Relaxed structures from a DFT study of these cases:
- the reaction Al(hfac)* + F* + Hhfac(g) → Al(hfac)2* + HF(g) at a top Al atom (originally bonded to 4 F and 2 O) on amorphous AlOF
- the reaction Al(hfac)2* + F* → Al vacancy + AlF(hfac)2(g) at a top Al atom (originally bonded to 4 F and 2 O) on amorphous AlOF
- the reaction Al* + 3 F* → Al vacancy + AlF3(g) at a top Al atom (originally bonded to 4 F and 2 O) on amorphous AlOF
- the reaction Al* + 3 F* + 2 Hhfac(g) → Al vacancy + AlF(hfac)2(g) + 2 HF(g) at a top Al atom (originally bonded to 4 F and 2 O) on amorphous AlOF
- the vacancy left by removing a top Al atom (originally bonded to 4 F and 2 O) and 3 F on amorphous AlOF
- a top Al atom (originally bonded to 4 F and 2 O) carrying 1 hfac (the surface has 1 F fewer) on amorphous AlOF
- a top Al atom (originally bonded to 4 F and 2 O) carrying 2 hfac (the surface has 2 F fewer) on amorphous AlOF

They can include metastable forms and reference structures, such as a clean host or a free molecule. Learned potentials proposed many of the starting structures, and made any amorphous part.

A slab (Al36C10F46H2O40), relaxed in r2SCAN+rVV10 with the first 50 atoms held:
134
Lattice="11.8 0 0 0 11.8 0 0 0 30" pbc="T T F"
F 10.697 7.894 6
F 9.956 0.698 6.312
F 0.081 10.541 6.388
F 7.578 2.884 6.626
F 10.168 3.12 6.922
Al 11.182 9.065 7.038
F 0.736 4.896 7.112
F 4.406 11.67 7.09
F 0.494 1.266 7.216
F 5.581 4.692 7.21
Al 8.903 1.732 7.39
Al 10.992 11.716 7.613
F 3.149 5.864 7.743
O 7.801 0.434 7.751
O 10.007 10.14 7.834
Al 11.315 3.894 7.93
F 7.989 8.231 7.868
F 2.638 10.022 7.952
Al 6.657 3.512 8.078
O 0.449 8.503 8.326
O 5.63 2.116 8.474
Al 1.987 4.706 8.517
Al 3.735 11.307 8.586
O 10.121 1.186 8.706
Al 4.669 5.369 8.722
Al 6.506 0.613 8.793
F 8.25 3.054 8.789
O 0.904 3.211 8.783
F 10.396 4.955 8.819
Al 1.187 1.349 8.881
O 0.516 11.398 8.9
O 2.969 1.115 9.017
O 3.532 3.892 8.958
O 5.281 7.063 9.12
Al 8.951 9.459 9.069
Al 6.886 7.761 9.151
Al 1.305 9.852 9.228
F 1.041 6.029 9.378
O 5.343 11.234 9.398
Al 4.187 2.355 9.492
O 6.14 4.533 9.494
Al 11.675 7.544 9.806
O 9.956 8.141 9.762
O 7.263 9.385 9.835
O 7.86 6.577 10.014
F 2.766 10.49 10.148
Al 9.255 0.782 10.188
F 3.42 5.972 10.242
F 9.342 10.8 10.253
O 7.462 0.971 10.381
F 0.703 1.454 10.588
O 0.822 8.815 10.721
Al 5.95 10.333 10.839
Al 4.473 7.228 10.853
O 4.908 2.007 11.043
Al 6.912 5.29 10.983
Al 9.302 7.023 11.01
O 4.946 8.908 11.043
O 11.001 6.375 11.089
F 2.38 3.267 11.408
Al 6.623 2.085 11.482
O 10.008 1.159 11.664
O 5.555 6.137 11.773
F 11.679 3.509 11.881
O 7.311 3.649 11.881
O 4.678 11.129 11.997
F 2.609 0.986 12.141
Al 1.072 2.118 12.145
Al 11.776 5.268 12.21
F 7.142 10.554 12.24
O 8.169 5.829 12.437
O 3.507 7.631 12.43
O 9.077 8.142 12.365
Al 0.77 9.238 12.419
Al 3.891 9.545 12.427
Al 4.455 1.006 12.573
O 1.644 5.405 12.6
Al 10.64 0.095 12.845
O 2.207 10.145 12.875
O 11.065 10.068 12.87
O 6.3 1.192 12.963
Al 2.879 4.07 12.959
O 0.461 0.743 13.149
F 4.077 2.737 13.274
Al 8.012 4.331 13.404
Al 4.811 6.673 13.417
F 0.943 7.819 13.391
Al 9.361 9.58 13.35
F 10.753 5.409 13.512
Al 8.03 7.287 13.588
O 9.095 11.326 13.582
Al 7.407 0.047 13.689
F 1.636 2.971 13.661
O 3.8 5.286 13.743
Al 1.927 11.654 13.805
Al 2.309 6.566 13.877
O 6.304 7.421 13.961
F 4.828 9.443 13.954
F 3.589 0.41 14.156
O 9.296 3.381 14.258
O 8.183 8.888 14.485
O 6.714 4.124 14.644
F 3.612 7.415 14.791
F 6.54 10.845 14.802
O 8.644 6.048 14.864
Al 6.382 9.022 14.866
O 7.739 1.305 15.045
F 10.458 1.222 15.169
F 1.393 6.029 15.187
F 1.356 11.237 15.304
C 9.912 3.542 15.357
F 10.653 7.958 15.442
C 9.546 5.91 15.753
C 10.663 2.315 15.913
C 6.435 3.844 15.858
F 0.167 2.546 15.988
C 10.061 4.686 16.13
F 5.582 6.05 16.072
C 7.343 1.546 16.202
C 10.092 7.191 16.404
F 4.248 4.402 16.536
F 6.045 8.811 16.462
C 6.777 2.748 16.632
C 5.509 4.838 16.597
F 8.294 11.279 16.878
H 10.745 4.644 16.964
F 9.107 7.875 16.978
F 10.207 2.046 17.147
C 7.44 0.423 17.266
F 11.018 6.927 17.313
F 6.24 11.679 17.469
H 6.467 2.787 17.666
F 5.852 4.934 17.892
F 7.87 0.928 18.433
